Relaxed structures from a DFT study of interstitial P in InAl7N8 (Cm)

They can include metastable forms and reference structures, such as a clean host or a free molecule. Learned potentials proposed many of the starting structures, and made any amorphous part.

A periodic cell (Al28In4N32P, charge -3), relaxed in r2SCAN:
65
Lattice="-5.0701 6.3149 5.4776 5.0701 6.3149 -5.4776 -5.1002 6.3149 -5.4806" pbc="T T T"
N -1.454 12.605 -9.04
Al -0.164 11.182 -8.259
N -0.77 9.47 -7.502
Al -2.423 12.603 -7.452
Al -2.647 9.44 -7.339
Al 2.499 9.456 -7.323
Al -2.648 15.765 -7.338
N -0.427 12.602 -6.963
N -2.964 12.604 -5.559
In 4.919 6.288 -5.453
In 0.008 9.403 -5.531
N -3.176 9.506 -5.54
N 2.115 9.462 -5.466
N -3.177 15.702 -5.539
N -5.535 8.206 -4.618
Al -2.528 11.023 -4.635
Al -2.528 14.185 -4.635
N -5.539 17.001 -4.616
N -0.903 7.828 -4.498
Al -2.773 7.933 -4.533
N -5.767 10.978 -4.542
N -5.766 14.228 -4.542
Al 2.736 7.854 -4.372
N -0.671 11.086 -4.444
N -3.221 10.975 -2.858
N -3.221 14.233 -2.858
Al -0.11 4.73 -2.817
Al -5.234 7.708 -2.783
Al -0.111 7.846 -2.817
Al -5.151 10.996 -2.8
Al -5.15 14.209 -2.799
N 1.762 4.634 -2.679
N -3.281 4.701 -2.707
N -3.282 7.876 -2.706
N 1.76 7.943 -2.679
Al -0.054 10.983 -2.725
Al -2.58 12.603 -2.118
N -0.809 6.288 -2.029
N -5.841 9.42 -2.025
N -5.866 12.603 -1.977
N -0.697 12.603 -2.031
N -0.667 3.165 -1.877
N -0.668 9.412 -1.876
Al -7.737 12.602 -1.92
Al -2.728 6.288 -1.819
Al -2.572 9.437 -1.845
Al 0.011 3.284 -0.102
In 0.036 6.288 -0.126
Al 0.009 9.294 -0.1
In -5.063 9.488 -0.055
P -3.434 12.603 -0.111
N -2.956 9.429 0.012
N -8.077 12.603 -0.046
Al -5.715 12.604 -0.041
N -3.114 6.289 0.091
Al -5.034 6.288 0.212
Al -2.529 4.709 0.933
Al -2.529 7.868 0.934
Al -7.841 10.96 0.945
N -5.742 7.806 1.033
N -5.972 11.064 0.979
Al -2.335 11.038 1.106
N -3.229 4.706 2.729
N -3.229 7.869 2.73
Al -5.123 7.907 2.753

A periodic cell (Al28In4N32P, charge -1), relaxed in r2SCAN:
65
Lattice="-5.0701 6.3149 5.4776 5.0701 6.3149 -5.4776 -5.1002 6.3149 -5.4806" pbc="T T T"
Al 0.01 10.997 -8.104
N -0.724 9.423 -7.403
Al -2.523 12.623 -7.395
Al -2.614 9.413 -7.294
N -0.606 12.622 -7.32
Al -2.616 15.833 -7.292
In 0.082 9.267 -5.463
Al -5.084 9.526 -5.47
N -3.184 9.476 -5.515
In -5.017 12.623 -5.474
N -2.916 12.622 -5.534
Al -0.023 12.622 -5.473
Al -5.085 15.718 -5.47
N -3.184 15.77 -5.513
Al -0.782 6.308 -5.385
N 2.193 9.457 -5.448
N 2.732 6.31 -4.794
Al -2.476 10.998 -4.665
Al -2.476 14.247 -4.665
N -0.606 11.097 -4.552
Al -2.77 7.958 -4.457
N -5.757 10.962 -4.49
N -5.757 14.282 -4.489
N -5.506 8.111 -4.396
N -5.506 17.134 -4.397
N -0.927 7.852 -4.339
Al 2.76 8.044 -4.347
N -3.16 10.958 -2.914
N -3.159 14.288 -2.913
Al -0.02 11.032 -2.784
Al -0.046 4.731 -2.718
N 1.882 4.67 -2.67
Al -0.047 7.885 -2.717
N 1.881 7.947 -2.668
Al -5.104 11.048 -2.741
Al -5.103 14.196 -2.741
N -3.196 4.709 -2.599
Al -5.061 7.933 -2.625
N -3.197 7.909 -2.599
Al -2.567 12.623 -2.229
N -0.694 12.623 -2.058
N -0.681 6.307 -1.934
N -5.796 9.507 -1.926
Al -7.714 12.623 -1.907
N -5.85 12.622 -1.93
Al -2.481 3.117 -1.83
N -0.582 3.128 -1.812
Al -2.57 6.309 -1.792
Al -2.482 9.499 -1.83
N -0.582 9.488 -1.812
P -3.692 12.622 -0.367
N -3.149 6.307 0.027
N -2.877 9.473 0.03
In -4.988 9.664 0.015
N -8.04 12.623 0.001
In -0.182 12.622 -0.001
Al -2.525 4.754 0.934
N -5.677 7.833 0.925
Al -2.525 7.861 0.934
Al -7.838 10.974 1.021
Al -2.31 10.89 1.128
N -5.996 11.079 1.138
N -3.202 4.734 2.722
Al -5.09 7.898 2.693
N -3.202 7.883 2.722

A periodic cell (Al28In4N32P, charge +1, atomic moments summing to 1.2 μB), relaxed in r2SCAN:
65
Lattice="-5.0701 6.3149 5.4776 5.0701 6.3149 -5.4776 -5.1002 6.3149 -5.4806" pbc="T T T"
Al 0.02 11.012 -8.119
N -0.723 9.44 -7.419
Al -2.612 9.422 -7.282
Al -2.515 12.624 -7.326
N -0.599 12.622 -7.307
Al -2.612 15.825 -7.28
In 0.037 9.376 -5.468
N 2.152 9.424 -5.45
Al -5.086 9.508 -5.476
N -3.178 9.469 -5.49
In -5.055 12.621 -5.486
N -2.949 12.623 -5.491
Al -0.028 12.623 -5.46
Al -5.084 15.735 -5.475
N -3.177 15.776 -5.487
Al -0.889 6.309 -5.444
N 2.569 6.307 -4.817
Al -2.511 11.005 -4.64
Al -2.511 14.24 -4.636
Al -2.704 7.968 -4.452
N -5.766 10.941 -4.502
N -0.645 11.128 -4.512
N -5.768 14.302 -4.503
N -0.833 7.831 -4.395
N -5.552 8.068 -4.418
N -5.548 17.178 -4.419
Al 2.757 8.078 -4.307
N -3.178 10.98 -2.851
Al -5.128 11.03 -2.764
Al -0.002 11.022 -2.77
Al -5.13 14.216 -2.765
N -3.178 14.265 -2.848
Al -0.027 4.741 -2.721
Al -0.029 7.875 -2.719
N -3.178 4.703 -2.627
N 1.901 4.693 -2.65
Al -5.053 7.918 -2.642
N -3.18 7.912 -2.626
N 1.898 7.924 -2.648
Al -2.474 12.622 -2.306
N -0.686 6.307 -1.952
N -0.65 12.623 -2.02
N -5.794 9.491 -1.94
Al -7.714 12.624 -1.947
N -5.828 12.623 -1.923
Al -2.476 3.127 -1.82
N -0.577 3.137 -1.819
Al -2.569 6.307 -1.801
Al -2.478 9.489 -1.82
N -0.578 9.481 -1.818
P -3.689 12.63 -0.398
N -3.155 6.307 0.022
N -2.916 9.506 0.027
In -5.033 9.554 0.011
N -7.986 12.622 -0.004
In -0.075 12.625 0.001
Al -2.533 4.744 0.923
Al -2.535 7.871 0.923
N -5.715 7.802 0.966
Al -7.769 10.962 1.025
N -5.899 11.101 1.079
Al -2.31 10.853 1.169
N -3.189 4.722 2.719
Al -5.072 7.909 2.709
N -3.19 7.894 2.719

A periodic cell (Al28In4N32P, charge +3), relaxed in r2SCAN:
65
Lattice="-5.0701 6.3149 5.4776 5.0701 6.3149 -5.4776 -5.1002 6.3149 -5.4806" pbc="T T T"
In -0.028 12.626 -10.952
Al 0.222 11.197 -8.117
N -0.328 9.458 -7.575
Al -3.275 9.459 -7.333
Al -2.546 12.645 -7.301
N -0.601 12.626 -7.286
Al -2.609 15.774 -7.344
Al -5.003 15.775 -5.581
N 1.897 6.315 -5.463
N -3.218 9.458 -5.454
In -0.024 9.458 -5.465
N 2.105 9.46 -5.487
In -5.099 12.609 -5.474
N -3.008 12.636 -5.462
N -3.136 15.774 -5.456
Al -0.051 6.313 -5.444
Al -5.171 9.459 -5.364
Al -0.051 12.603 -5.445
N -0.694 7.776 -4.487
Al -2.574 7.881 -4.532
Al 2.513 7.884 -4.522
Al -2.574 11.034 -4.534
N -0.694 11.141 -4.486
Al -2.505 14.183 -4.547
N -5.783 7.957 -4.448
N -5.781 10.962 -4.448
N -5.775 14.428 -4.334
N -5.779 17.119 -4.334
P -6.372 15.771 -3.421
N -3.028 4.749 -2.711
Al -0.126 4.832 -2.723
N 1.766 4.843 -2.689
Al -5.108 7.914 -2.714
N -3.204 7.907 -2.724
Al -0.013 7.885 -2.746
N 1.887 7.878 -2.723
Al -5.107 11.004 -2.712
N -3.203 11.011 -2.726
Al -0.012 11.034 -2.745
N -3.027 14.169 -2.713
Al -4.847 14.034 -2.637
N -5.813 9.458 -1.971
N -0.728 6.387 -1.913
N -0.73 12.531 -1.913
Al -2.449 3.144 -1.81
N -0.475 3.145 -1.8
Al -2.576 6.373 -1.808
Al -2.523 9.459 -1.843
N -0.592 9.459 -1.825
Al -2.577 12.544 -1.808
Al -7.616 12.588 -1.823
N -5.671 12.606 -1.807
N -3.173 6.287 0.015
In -5.117 9.46 -0.027
N -2.997 9.458 -0.008
N -8.078 12.596 0.016
Al -7.575 11.05 0.934
Al -2.556 4.719 0.956
N -5.72 7.757 0.993
Al -2.753 7.84 0.96
Al -2.752 11.077 0.959
N -5.721 11.159 0.994
N -3.183 4.725 2.755
Al -5.197 7.771 2.756
N -3.304 7.759 2.79

A periodic cell (Al28In4N32P, charge +5), relaxed in r2SCAN:
65
Lattice="-5.0701 6.3149 5.4776 5.0701 6.3149 -5.4776 -5.1002 6.3149 -5.4806" pbc="T T T"
Al 0.017 10.992 -8.147
N -0.708 9.46 -7.395
Al -2.568 9.427 -7.25
N -0.766 12.627 -7.274
Al 2.557 9.407 -7.243
P -2.456 12.63 -7.242
N -2.909 12.63 -5.647
N -2.782 6.313 -5.465
In 0.056 9.437 -5.438
N 2.151 9.435 -5.414
Al -5.04 9.475 -5.399
N -3.106 9.48 -5.428
In -5.07 12.629 -5.43
Al -5.04 15.783 -5.399
N -3.106 15.779 -5.428
N 2.111 6.315 -5.311
Al 2.781 7.936 -4.559
N -5.717 10.931 -4.473
Al -2.495 11.032 -4.502
N -0.647 11.138 -4.454
Al -2.494 14.227 -4.502
N -5.717 14.327 -4.473
N -0.557 7.697 -4.363
Al -2.586 7.949 -4.429
N -5.569 7.994 -4.424
N -5.573 17.264 -4.424
Al 0.882 6.32 -3.912
N 1.955 4.984 -2.652
N 1.961 7.645 -2.653
Al -5.051 7.95 -2.668
Al -5.085 11.035 -2.729
N -3.174 11.064 -2.708
Al -0.015 11.08 -2.71
Al -5.085 14.222 -2.728
N -3.173 14.195 -2.707
N -3.143 4.714 -2.627
N -3.138 7.913 -2.625
Al -0.197 4.631 -2.533
Al -0.226 7.996 -2.535
Al -7.667 12.628 -1.987
N -0.661 6.312 -1.942
N -5.778 9.482 -1.918
N -5.751 12.628 -1.926
N -0.679 12.629 -1.922
Al -2.581 6.31 -1.756
Al -7.64 9.509 -1.776
Al -2.517 9.54 -1.764
Al -2.586 12.63 -1.779
N -0.582 3.08 -1.732
N -0.585 9.55 -1.73
Al -5.942 12.627 -0.13
In -5.017 9.505 0.041
In -10.052 12.628 -0.017
Al -5.075 6.313 0.125
N -3.146 6.313 0.053
N -2.922 9.508 0.064
Al -2.294 11.008 0.916
Al -2.503 4.72 0.957
N -5.716 7.804 1.024
Al -2.503 7.907 0.956
Al -7.651 10.993 1.052
N -5.623 11.246 1.117
N -3.182 4.7 2.753
Al -5.084 7.863 2.768
N -3.181 7.926 2.752

A periodic cell (Al28In4N32P, charge -2, atomic moments summing to 0.6 μB), relaxed in r2SCAN:
65
Lattice="-5.0701 6.3149 5.4776 5.0701 6.3149 -5.4776 -5.1002 6.3149 -5.4806" pbc="T T T"
Al 0.006 10.995 -8.1
N -0.743 9.428 -7.41
Al -2.522 12.623 -7.393
Al -2.624 9.414 -7.295
N -0.604 12.623 -7.321
Al -2.624 15.832 -7.295
In 0.099 9.251 -5.47
Al -5.096 9.528 -5.467
N -3.191 9.476 -5.514
In -5.006 12.622 -5.471
N -2.894 12.623 -5.538
Al -0.026 12.622 -5.473
Al -5.096 15.717 -5.467
N -3.192 15.769 -5.513
Al -0.796 6.307 -5.377
N 2.236 9.461 -5.445
N 2.729 6.309 -4.804
Al -2.472 10.998 -4.665
Al -2.472 14.247 -4.665
N -0.605 11.092 -4.561
Al -2.779 7.952 -4.456
N -5.752 10.965 -4.478
N -5.752 14.281 -4.478
N -5.5 8.106 -4.393
N -5.501 17.14 -4.394
N -0.942 7.847 -4.332
Al 2.767 8.044 -4.342
N -3.158 10.949 -2.912
N -3.158 14.298 -2.913
Al -0.024 11.03 -2.795
Al -0.049 4.732 -2.721
N 1.88 4.676 -2.667
Al -0.049 7.883 -2.722
N 1.88 7.94 -2.666
Al -5.103 11.047 -2.73
Al -5.103 14.199 -2.73
N -3.201 4.707 -2.594
Al -5.064 7.935 -2.622
N -3.201 7.91 -2.594
Al -2.578 12.623 -2.247
N -0.711 12.623 -2.083
N -0.685 6.308 -1.931
N -5.814 9.503 -1.933
Al -7.719 12.623 -1.9
N -5.853 12.623 -1.924
Al -2.48 3.12 -1.825
N -0.578 3.127 -1.815
Al -2.571 6.308 -1.793
Al -2.48 9.496 -1.825
N -0.578 9.488 -1.815
P -3.699 12.623 -0.372
N -3.147 6.308 0.031
N -2.834 9.47 0.033
In -4.972 9.68 0.008
N -8.029 12.623 0.001
In -0.176 12.623 -0.021
Al -2.517 4.754 0.939
N -5.674 7.837 0.917
Al -2.517 7.863 0.939
Al -7.848 10.979 1.022
Al -2.303 10.888 1.135
N -6.011 11.082 1.146
N -3.206 4.737 2.723
Al -5.094 7.901 2.683
N -3.206 7.879 2.723

A periodic cell (Al28In4N32P, atomic moments summing to 0.6 μB), relaxed in r2SCAN:
65
Lattice="-5.0701 6.3149 5.4776 5.0701 6.3149 -5.4776 -5.1002 6.3149 -5.4806" pbc="T T T"
Al 0.02 11.005 -8.108
N -0.724 9.43 -7.41
Al -2.523 12.623 -7.356
Al -2.615 9.415 -7.285
N -0.605 12.622 -7.311
Al -2.615 15.83 -7.285
In 0.044 9.345 -5.46
Al -5.082 9.514 -5.474
N -3.179 9.471 -5.502
In -5.041 12.623 -5.483
N -2.938 12.623 -5.51
Al -0.027 12.622 -5.467
Al -5.082 15.731 -5.473
N -3.179 15.775 -5.501
Al -0.801 6.308 -5.406
N 2.161 9.421 -5.449
N 2.691 6.308 -4.831
Al -2.499 11.002 -4.649
Al -2.499 14.244 -4.649
Al -2.732 7.958 -4.458
N -5.771 10.949 -4.506
N -0.631 11.12 -4.528
N -5.771 14.296 -4.505
N -0.873 7.848 -4.368
N -5.52 8.095 -4.398
N -5.52 17.152 -4.399
Al 2.771 8.051 -4.314
N -3.178 10.96 -2.888
N -3.178 14.286 -2.888
Al -5.122 11.036 -2.765
Al -0.013 11.033 -2.773
Al -5.121 14.21 -2.766
Al -0.036 4.733 -2.717
N 1.891 4.679 -2.654
Al -0.036 7.883 -2.717
N 1.891 7.936 -2.654
N -3.182 4.707 -2.612
Al -5.051 7.925 -2.63
N -3.183 7.91 -2.612
Al -2.54 12.623 -2.27
N -0.683 12.623 -2.046
N -0.682 6.308 -1.946
N -5.795 9.501 -1.933
Al -7.706 12.623 -1.919
N -5.827 12.623 -1.926
Al -2.481 3.12 -1.828
N -0.581 3.128 -1.814
Al -2.567 6.308 -1.799
Al -2.481 9.496 -1.828
N -0.581 9.488 -1.813
P -3.658 12.623 -0.386
N -3.155 6.308 0.022
N -2.909 9.511 0.029
In -5.027 9.584 0.017
N -8.009 12.624 -0.001
In -0.15 12.624 -0.003
Al -2.537 4.744 0.925
N -5.701 7.81 0.949
Al -2.538 7.872 0.925
Al -7.801 10.974 1.019
N -5.943 11.082 1.109
Al -2.299 10.88 1.164
N -3.195 4.729 2.72
Al -5.083 7.897 2.704
N -3.196 7.887 2.72

A periodic cell (Al28In4N32P, charge +2, atomic moments summing to 0.6 μB), relaxed in r2SCAN:
65
Lattice="-5.0701 6.3149 5.4776 5.0701 6.3149 -5.4776 -5.1002 6.3149 -5.4806" pbc="T T T"
Al 0.017 11.028 -8.118
N -0.728 9.456 -7.422
Al -2.609 9.431 -7.259
Al -2.511 12.628 -7.304
N -0.597 12.631 -7.295
Al -2.611 15.822 -7.286
N -2.914 6.308 -5.474
In 5.022 6.317 -5.476
In 0.028 9.409 -5.472
N 2.139 9.424 -5.456
Al -5.09 9.499 -5.464
N -3.171 9.464 -5.456
In -5.068 12.633 -5.492
N -2.961 12.631 -5.469
Al -5.096 15.749 -5.478
N -3.189 15.789 -5.493
Al -0.031 12.626 -5.45
N 2.451 6.29 -4.867
Al -2.522 11.015 -4.632
Al -2.527 14.261 -4.644
Al -2.652 7.959 -4.452
N -5.762 10.945 -4.501
N -0.662 11.135 -4.492
N -5.766 14.315 -4.498
N -0.751 7.784 -4.441
N -5.592 8.052 -4.423
N -5.577 17.203 -4.421
Al 2.729 8.069 -4.329
Al -5.152 11.031 -2.766
N -3.189 11.018 -2.786
Al 0.013 11.022 -2.765
Al -5.127 14.236 -2.763
N -3.181 14.291 -2.844
Al -0.027 4.745 -2.708
Al -5.056 7.919 -2.653
Al -0.012 7.865 -2.726
N 1.909 7.911 -2.654
N -3.181 4.712 -2.63
N 1.9 4.7 -2.624
N -3.17 7.924 -2.643
Al -2.396 12.682 -2.403
N -0.694 6.313 -1.956
N -0.612 12.634 -2.015
N -5.792 9.491 -1.941
Al -7.721 12.633 -1.943
N -5.814 12.639 -1.904
Al -2.474 3.143 -1.815
N -0.572 3.141 -1.807
Al -2.574 6.315 -1.803
Al -2.468 9.483 -1.808
N -0.573 9.478 -1.828
P -3.653 12.374 -0.518
N -3.156 6.313 0.025
In -5.046 9.524 0.013
N -2.924 9.514 0.035
Al -5.998 12.581 0.023
Al -2.532 4.743 0.919
Al -2.53 7.87 0.93
N -5.732 7.795 0.987
Al -7.764 10.958 1.033
N -5.891 11.086 1.086
Al -2.322 10.836 1.21
N -3.175 4.727 2.719
Al -5.052 7.928 2.715
N -3.176 7.908 2.728

A periodic cell (Al28In4N32P, charge +4, atomic moments summing to 0.7 μB), relaxed in r2SCAN:
65
Lattice="-5.0701 6.3149 5.4776 5.0701 6.3149 -5.4776 -5.1002 6.3149 -5.4806" pbc="T T T"
Al 0.075 11.048 -8.167
N -0.729 9.471 -7.499
N -0.606 12.606 -7.355
Al -2.665 9.472 -7.272
Al -2.525 12.646 -7.313
Al -4.697 15.787 -5.677
Al -0.108 6.446 -5.536
N 1.837 6.39 -5.498
In -0.005 9.471 -5.474
N 2.097 9.472 -5.474
Al -0.108 12.496 -5.536
N -2.962 12.661 -5.454
N -2.848 15.786 -5.491
Al -5.122 9.472 -5.42
N -3.188 9.471 -5.442
N -0.716 7.808 -4.476
Al -2.581 7.908 -4.514
Al 2.54 7.897 -4.545
N -5.75 7.962 -4.494
N -5.75 10.981 -4.493
Al -2.581 11.034 -4.514
N -0.716 11.134 -4.476
Al -2.435 14.155 -4.492
N -5.592 14.522 -4.503
N -5.594 17.051 -4.503
Al -5.067 7.882 -2.772
Al -0.005 7.871 -2.761
Al -5.067 11.06 -2.772
Al -0.005 11.072 -2.761
N -3.111 4.727 -2.729
N -3.171 7.93 -2.679
N 1.904 7.868 -2.741
N -3.172 11.013 -2.679
Al -4.994 14.21 -2.69
N -3.11 14.216 -2.728
Al -0.084 4.757 -2.57
N 1.824 4.775 -2.631
N -5.753 9.471 -2.092
Al -7.622 9.471 -1.982
N -0.733 6.36 -1.934
N -0.733 12.583 -1.934
N -5.675 12.652 -1.878
Al -2.503 3.157 -1.802
N -0.614 3.157 -1.777
Al -2.602 6.342 -1.818
Al -2.432 9.472 -1.841
N -0.509 9.472 -1.829
Al -7.595 12.612 -1.835
Al -2.601 12.601 -1.818
In -5.361 9.472 -0.128
N -3.234 6.238 -0.02
In -0.004 6.358 0.001
N -8.032 12.597 0.023
In -0.004 12.585 0.001
N -2.851 9.471 0.183
Al -2.531 4.731 0.933
N -5.473 7.745 1.018
Al -3.378 7.73 1.01
Al -7.505 11.104 0.986
N -5.475 11.198 1.019
Al -3.375 11.213 1.01
P -1.491 9.471 1.266
N -3.166 4.76 2.737
N -3.246 7.854 2.847
Al -5.154 7.871 2.908

A periodic cell (Al28In4N32P, charge +3), relaxed in r2SCAN:
65
Lattice="-5.0701 6.3149 5.4776 5.0701 6.3149 -5.4776 -5.1002 6.3149 -5.4806" pbc="T T T"
Al 0.142 11.197 -8.105
N -0.587 9.471 -7.559
Al -2.62 15.787 -7.362
Al -3.009 9.471 -7.302
Al -2.565 12.666 -7.297
N -0.628 12.653 -7.284
N -3.024 6.289 -5.458
N 1.874 6.325 -5.462
In 5.054 6.326 -5.487
In -0.03 9.47 -5.453
N 2.074 9.473 -5.484
N -3.025 12.655 -5.458
N -3.118 15.787 -5.469
Al -0.076 6.32 -5.443
N -3.222 9.473 -5.444
Al -0.077 12.624 -5.442
N -0.715 7.787 -4.496
Al -2.592 7.89 -4.53
Al 2.498 7.893 -4.527
N -5.797 7.974 -4.461
N -5.796 10.97 -4.462
Al -2.592 11.055 -4.529
N -0.715 11.157 -4.495
Al -2.526 14.196 -4.528
N -5.739 14.447 -4.377
N -5.75 17.127 -4.378
P -6.4 15.783 -3.576
Al -0.037 7.882 -2.755
Al -0.037 11.061 -2.753
N -3.108 4.743 -2.703
Al -0.112 4.796 -2.699
N 1.787 4.83 -2.671
Al -5.121 7.927 -2.728
N -3.219 7.911 -2.731
N 1.865 7.887 -2.728
Al -5.121 11.017 -2.729
N -3.219 11.032 -2.729
N -3.105 14.202 -2.703
Al -4.923 14.061 -2.627
N -5.829 9.472 -1.995
N -0.749 6.373 -1.931
Al -2.546 9.471 -1.858
N -0.75 12.57 -1.93
Al -2.482 3.158 -1.806
N -0.561 3.158 -1.795
Al -2.605 6.37 -1.814
N -0.609 9.471 -1.847
Al -7.635 12.591 -1.818
N -5.698 12.606 -1.808
Al -2.605 12.573 -1.814
Al 0.134 9.472 -0.149
N -3.197 6.303 0.015
In -0.018 6.303 -0.01
In -5.173 9.474 -0.041
N -3.05 9.472 -0.046
Al -0.075 3.157 0.078
Al -2.571 4.736 0.952
N -5.73 7.776 1.016
Al -2.819 7.87 0.953
Al -7.596 11.062 0.951
Al -2.81 11.074 0.951
N -5.732 11.169 1.015
N -3.206 4.742 2.749
Al -5.184 7.833 2.781
N -3.285 7.796 2.809

A periodic cell (Al56In8N64P, charge -1), relaxed in r2SCAN:
129
Lattice="-10.1702 -6.3149 -0.003 10.1702 -6.3149 0.003 0.0301 -6.3149 10.9582" pbc="T T T"
N -2.91 -9.495 0
In -5.027 -9.345 0.01
In -0.167 -6.314 0.036
Al 5.048 -6.314 0.021
In -5.027 -3.283 0.01
N -2.91 -3.133 0
Al -5.799 -6.314 0.07
N -2.35 -6.315 0.727
Al -2.526 -11.079 0.924
Al 2.533 -7.89 0.921
Al 7.645 -7.865 0.927
Al 2.533 -4.74 0.921
N -0.634 -10.973 0.993
Al 2.425 -10.977 1.007
Al -7.746 -7.968 1.004
N 4.432 -7.816 0.965
N 4.431 -4.813 0.964
N -0.634 -1.655 0.994
Al -2.359 -8.058 1.111
N -0.482 -8.14 1.058
N -5.938 -7.858 1.127
N -5.937 -4.77 1.127
Al -2.361 -4.571 1.11
N -0.483 -4.488 1.059
N -3.176 -11.072 2.728
Al 5.066 -7.885 2.716
N 6.995 -7.873 2.731
Al 5.066 -4.745 2.716
Al 5.053 -11.058 2.773
Al -0.045 -11.034 2.762
N 1.846 -11.028 2.808
N -8.325 -7.917 2.805
Al -5.117 -7.886 2.77
N -3.213 -7.943 2.81
Al 0.058 -7.933 2.775
N 1.957 -7.915 2.772
Al 10.125 -7.911 2.766
N -3.214 -4.686 2.809
Al 0.058 -4.697 2.776
N 1.957 -4.715 2.773
N -0.725 -9.474 3.531
N -5.804 -6.315 3.539
N 4.402 -6.315 3.495
N -0.726 -3.156 3.532
Al -2.508 -12.63 3.61
Al -2.503 -6.315 3.57
N -0.561 -6.315 3.631
Al 2.523 -6.315 3.644
N -0.597 -12.63 3.653
Al 2.476 -12.63 3.655
Al -7.564 -9.472 3.655
N -5.662 -9.487 3.672
Al -2.614 -9.492 3.66
Al 2.606 -9.473 3.657
N 4.509 -9.457 3.675
Al 7.556 -9.453 3.663
N -2.946 -12.63 5.43
N -2.948 -6.315 5.441
Al 0.004 -12.63 5.49
N 1.951 -12.63 5.506
In -10.133 -9.475 5.463
N -8.032 -9.469 5.479
Al -5.097 -9.479 5.506
N -3.153 -9.46 5.469
In 0.037 -9.47 5.465
N 2.138 -9.476 5.482
Al 5.073 -9.466 5.509
N 7.017 -9.486 5.472
In -5.053 -6.315 5.479
Al -0.025 -6.315 5.485
N 1.935 -6.315 5.489
In 5.109 -6.315 5.461
Al -2.503 -14.242 6.322
Al -2.503 -11.019 6.321
Al 2.576 -14.21 6.43
Al -7.607 -11.05 6.411
Al 2.576 -11.05 6.43
Al 7.632 -11.057 6.404
Al -2.538 -7.888 6.401
Al 2.563 -7.895 6.414
N -0.629 -14.095 6.461
N -0.629 -11.165 6.461
N -5.739 -10.941 6.469
N 4.451 -10.933 6.494
N -5.72 -8.011 6.491
N 4.432 -8.004 6.472
N -0.662 -7.781 6.46
N -0.662 -4.849 6.46
N -3.15 -14.29 8.057
N -3.15 -10.97 8.056
Al 0.034 -14.199 8.209
N 1.941 -14.2 8.23
Al -5.074 -11.053 8.219
Al 0.033 -11.061 8.209
N 1.941 -11.06 8.229
Al 10.149 -11.055 8.199
N -8.293 -11.046 8.199
Al 5.092 -11.025 8.243
N 7.01 -11.038 8.225
Al -5.078 -7.919 8.24
N -3.16 -7.907 8.222
Al -0.021 -7.89 8.196
N 1.878 -7.899 8.202
Al 5.096 -7.892 8.222
Al -2.515 -12.63 8.726
N -0.654 -12.63 8.937
Al -7.656 -12.63 9.019
N -5.808 -12.629 9.01
N -5.755 -9.491 9.006
N 4.415 -9.454 9.009
N -0.687 -6.315 8.971
Al -2.48 -15.765 9.097
N -0.562 -15.785 9.111
Al 2.526 -15.798 9.114
Al 2.586 -12.63 9.144
N 4.518 -12.63 9.132
Al 7.584 -12.63 9.112
Al -2.481 -9.495 9.097
N -0.562 -9.475 9.111
Al 2.526 -9.462 9.114
P -3.624 -12.628 10.59
Al 0.039 -15.826 10.949
N 1.952 -15.793 10.936
N -7.949 -12.63 10.944
N 1.951 -9.467 10.937
In 0.062 -6.314 10.91
N 2.083 -12.63 10.957
N 7.043 -12.63 10.958
Al 0.038 -9.433 10.95
